Relaxed structures from a DFT study of CCHC(C)CH(C)O adsorbed on Ru(10-11)

They can include metastable forms and reference structures, such as a clean host or a free molecule. Learned potentials proposed many of the starting structures, and made any amorphous part.

A slab (C6H2ORu56), relaxed in rev-vdW-DF2 with the first 28 atoms held:
65
Lattice="9.7555 0 0 -4.8777 9.4871 0 0 0 22.5" pbc="T T F"
Ru 3.493 0 6
Ru 8.371 1.355 6
Ru 3.493 2.711 6
Ru -1.385 4.066 6
Ru 3.493 5.421 6
Ru -1.385 6.777 6
Ru 3.493 8.132 6
Ru 0.866 0 6.343
Ru 5.743 1.355 6.343
Ru 0.866 2.711 6.343
Ru 5.744 4.066 6.343
Ru 0.866 5.421 6.343
Ru 5.744 6.777 6.343
Ru 0.866 8.132 6.343
Ru 7.241 0 8.058
Ru 2.363 1.355 8.058
Ru 7.241 2.711 8.058
Ru 2.363 4.066 8.058
Ru -2.515 5.421 8.058
Ru 2.363 6.777 8.058
Ru -2.515 8.132 8.058
Ru 4.614 0 8.401
Ru -0.264 1.355 8.401
Ru 4.614 2.711 8.401
Ru -0.264 4.066 8.401
Ru 4.614 5.421 8.401
Ru -0.264 6.777 8.401
Ru 4.614 8.132 8.401
Ru 6.077 1.355 10.118
Ru 1.248 2.732 10.106
Ru 6.066 4.058 10.147
Ru 6.092 6.777 10.143
Ru 1.203 8.134 10.148
Ru -3.621 9.469 10.12
Ru 1.239 5.448 10.161
Ru 8.329 2.733 10.423
Ru 3.473 9.464 10.45
Ru 3.473 1.339 10.465
Ru 3.461 4.09 10.498
Ru -1.429 5.426 10.483
Ru 3.501 6.82 10.51
Ru -1.425 8.129 10.498
Ru 0.106 1.389 12.024
Ru 4.991 0.018 12.138
Ru 4.989 2.691 12.14
Ru 0.123 6.813 12.148
Ru 0.102 4.082 12.15
Ru 4.991 5.395 12.161
Ru 5.019 8.149 12.264
Ru -2.531 6.723 12.423
Ru 2.358 0.014 12.494
Ru 7.288 1.356 12.504
Ru 2.389 2.667 12.486
Ru 7.235 4.043 12.48
Ru 2.345 8.111 12.512
Ru 2.317 5.407 12.573
C -1.014 2.634 13.338
C 3.729 9.482 13.326
C 1.355 3.993 13.713
C 0.024 1.96 14.132
O -3.844 9.113 14.1
C -0.165 0.441 14.424
C 1.235 2.759 14.439
H 1.877 2.489 15.285
H 9.332 0.187 15.47

A slab (C6H2ORu56), relaxed in rev-vdW-DF2 with the first 28 atoms held:
65
Lattice="9.7555 0 0 -4.8777 9.4871 0 0 0 22.5" pbc="T T F"
Ru 3.493 0 6
Ru 8.371 1.355 6
Ru 3.493 2.711 6
Ru -1.385 4.066 6
Ru 3.493 5.421 6
Ru -1.385 6.777 6
Ru 3.493 8.132 6
Ru 0.866 0 6.343
Ru 5.743 1.355 6.343
Ru 0.866 2.711 6.343
Ru 5.744 4.066 6.343
Ru 0.866 5.421 6.343
Ru 5.744 6.777 6.343
Ru 0.866 8.132 6.343
Ru 7.241 0 8.058
Ru 2.363 1.355 8.058
Ru 7.241 2.711 8.058
Ru 2.363 4.066 8.058
Ru -2.515 5.421 8.058
Ru 2.363 6.777 8.058
Ru -2.515 8.132 8.058
Ru 4.614 0 8.401
Ru -0.264 1.355 8.401
Ru 4.614 2.711 8.401
Ru -0.264 4.066 8.401
Ru 4.614 5.421 8.401
Ru -0.264 6.777 8.401
Ru 4.614 8.132 8.401
Ru 1.199 0 10.118
Ru 6.125 1.376 10.106
Ru 1.188 2.703 10.147
Ru 1.214 5.422 10.143
Ru 6.08 6.779 10.148
Ru 1.256 8.113 10.12
Ru 6.117 4.093 10.161
Ru 3.451 1.377 10.423
Ru -1.405 8.109 10.45
Ru 8.338 2.735 10.498
Ru 3.449 4.07 10.483
Ru -1.378 5.465 10.51
Ru 3.453 6.773 10.498
Ru 3.472 9.471 10.465
Ru 4.984 0.034 12.025
Ru 0.111 1.336 12.14
Ru 5 5.458 12.148
Ru 4.991 8.15 12.138
Ru 4.98 2.727 12.151
Ru 0.113 4.04 12.161
Ru 0.14 6.794 12.264
Ru 2.346 5.367 12.423
Ru 2.409 0.001 12.504
Ru 7.266 1.311 12.486
Ru 2.357 2.688 12.48
Ru -2.533 6.756 12.512
Ru 2.358 8.147 12.494
Ru 7.194 4.052 12.573
C 3.863 1.279 13.338
C -1.15 8.127 13.325
C 6.232 2.637 13.713
C 4.902 0.604 14.132
O 1.033 7.757 14.099
C 6.113 1.403 14.439
C -0.165 8.572 14.424
H 6.755 1.133 15.285
H -0.423 8.317 15.469

A slab (C6H2ORu56), relaxed in rev-vdW-DF2 with the first 28 atoms held:
65
Lattice="9.7555 0 0 -4.8777 9.4871 0 0 0 22.5" pbc="T T F"
Ru 3.493 0 6
Ru 8.371 1.355 6
Ru 3.493 2.711 6
Ru -1.385 4.066 6
Ru 3.493 5.421 6
Ru -1.385 6.777 6
Ru 3.493 8.132 6
Ru 0.866 0 6.343
Ru 5.743 1.355 6.343
Ru 0.866 2.711 6.343
Ru 5.744 4.066 6.343
Ru 0.866 5.421 6.343
Ru 5.744 6.777 6.343
Ru 0.866 8.132 6.343
Ru 7.241 0 8.058
Ru 2.363 1.355 8.058
Ru 7.241 2.711 8.058
Ru 2.363 4.066 8.058
Ru -2.515 5.421 8.058
Ru 2.363 6.777 8.058
Ru -2.515 8.132 8.058
Ru 4.614 0 8.401
Ru -0.264 1.355 8.401
Ru 4.614 2.711 8.401
Ru -0.264 4.066 8.401
Ru 4.614 5.421 8.401
Ru -0.264 6.777 8.401
Ru 4.614 8.132 8.401
Ru 1.261 0.014 10.117
Ru 6.077 1.354 10.134
Ru 6.105 4.059 10.121
Ru 6.125 6.765 10.125
Ru 1.212 8.14 10.146
Ru 1.244 2.741 10.154
Ru 1.227 5.433 10.189
Ru 8.33 0.015 10.425
Ru 3.469 1.38 10.498
Ru 8.35 2.72 10.475
Ru 3.467 4.098 10.483
Ru -1.417 5.416 10.479
Ru 3.454 6.78 10.476
Ru -1.4 8.111 10.468
Ru 0.124 1.376 12.115
Ru 4.995 2.709 12.143
Ru 0.142 4.113 12.149
Ru 0.092 6.793 12.139
Ru 5.018 8.193 12.078
Ru 0.135 9.474 12.136
Ru 5.004 5.365 12.16
Ru 7.245 4.014 12.407
Ru 7.237 1.378 12.47
Ru 2.38 5.439 12.543
Ru -2.536 6.771 12.523
Ru -2.473 9.467 12.513
Ru 2.331 2.707 12.576
Ru 2.386 8.155 12.557
C 8.665 0.022 13.304
C 5.405 6.705 13.531
C 1.329 1.313 13.711
O 3.091 7.039 14.128
C 4.746 8.861 14.176
C 1.129 0.11 14.46
C 4.465 7.372 14.531
H -3.131 9.313 15.321
H 4.576 7.08 15.591

A slab (C6H2ORu56), relaxed in rev-vdW-DF2 with the first 28 atoms held:
65
Lattice="9.7555 0 0 -4.8777 9.4871 0 0 0 22.5" pbc="T T F"
Ru 3.493 0 6
Ru 8.371 1.355 6
Ru 3.493 2.711 6
Ru -1.385 4.066 6
Ru 3.493 5.421 6
Ru -1.385 6.777 6
Ru 3.493 8.132 6
Ru 0.866 0 6.343
Ru 5.743 1.355 6.343
Ru 0.866 2.711 6.343
Ru 5.744 4.066 6.343
Ru 0.866 5.421 6.343
Ru 5.744 6.777 6.343
Ru 0.866 8.132 6.343
Ru 7.241 0 8.058
Ru 2.363 1.355 8.058
Ru 7.241 2.711 8.058
Ru 2.363 4.066 8.058
Ru -2.515 5.421 8.058
Ru 2.363 6.777 8.058
Ru -2.515 8.132 8.058
Ru 4.614 0 8.401
Ru -0.264 1.355 8.401
Ru 4.614 2.711 8.401
Ru -0.264 4.066 8.401
Ru 4.614 5.421 8.401
Ru -0.264 6.777 8.401
Ru 4.614 8.132 8.401
Ru 1.219 2.706 10.116
Ru 6.137 4.084 10.129
Ru 1.227 8.137 10.129
Ru 1.22 0.009 10.161
Ru 6.143 1.336 10.156
Ru 1.202 5.419 10.152
Ru 6.111 6.794 10.188
Ru -1.374 2.685 10.437
Ru -1.402 5.472 10.444
Ru 3.482 9.454 10.444
Ru 3.478 1.361 10.468
Ru 3.462 4.057 10.474
Ru 3.473 6.761 10.498
Ru -1.402 8.166 10.487
Ru 0.149 1.362 12.122
Ru 5.002 2.713 12.104
Ru 0.106 4.072 12.125
Ru 0.095 6.785 12.144
Ru 4.982 0.024 12.227
Ru 4.943 5.402 12.173
Ru 4.984 8.183 12.159
Ru 2.312 5.439 12.406
Ru 2.309 8.157 12.417
Ru 7.283 1.354 12.525
Ru 2.368 2.74 12.527
Ru 7.292 4.067 12.511
Ru -2.506 9.458 12.517
Ru -2.572 6.76 12.561
C 3.806 1.368 13.335
C 6.391 2.683 13.7
C 6.298 5.314 13.738
C 5.179 3.193 14.266
C 5.179 4.678 14.371
O 2.771 3.096 14.465
C 3.934 2.295 14.589
H 4.463 5.186 15.025
H 3.98 1.812 15.585
